Relaxed crystal structures

Hg3Te2I2 (I213), relaxed in r2SCAN+rVV10:
{"group": "I2_13", "cell": {"a": 10.004}, "sites": [["Hg", "12b", 0.3014, 0, 0.25], ["Te", "8a", 0.2683, 0.2683, 0.2683], ["I", "8a", 0.0079, 0.0079, 0.0079]]}

BaHg2Te3 (P-62m), relaxed in r2SCAN+rVV10:
{"group": "P-62m", "cell": {"a": 7.917, "c": 4.979}, "sites": [["Ba", "1b", 0, 0, 0.5], ["Hg", "2c", "1/3", "2/3", 0], ["Te", "3f", 0.3082, 0, 0]]}

Hg3Te2I2 (Cmm2), relaxed in r2SCAN+rVV10:
{"group": "Cmm2", "cell": {"a": 9.052, "b": 9.153, "c": 6.247}, "sites": [["Hg", "2a", 0, 0, 0], ["Hg", "4c", 0.25, 0.25, 0.3261], ["Te", "4d", 0.2909, 0, 0.0792], ["I", "4e", 0, 0.2477, 0.6282]]}

Hg3Te2I2 (C2), relaxed in r2SCAN+rVV10:
{"group": "I2", "cell": {"a": 6.285, "b": 6.337, "c": 13.02, "beta": 92}, "sites": [["Hg", "2a", 0, 0.4, 0], ["Hg", "4c", 0.0744, 0.0473, 0.7334], ["Te", "4c", 0.3135, 0.2173, 0.891], ["I", "4c", 0.7765, 0.756, 0.8758]]}

HgAl2Te4 (Pc), relaxed in r2SCAN+rVV10:
{"group": "Pn", "cell": {"a": 8.657, "b": 7.352, "c": 7.087, "beta": 90.16}, "sites": [["Hg", "2a", 0, 0.1625, 0], ["Al", "2a", 0.0033, 0.8247, 0.4959], ["Al", "2a", 0.2518, 0.3235, 0.4943], ["Te", "2a", 0.989, 0.1689, 0.3997], ["Te", "2a", 0.0162, 0.7994, 0.8676], ["Te", "2a", 0.239, 0.6536, 0.3452], ["Te", "2a", 0.7637, 0.6465, 0.365]]}
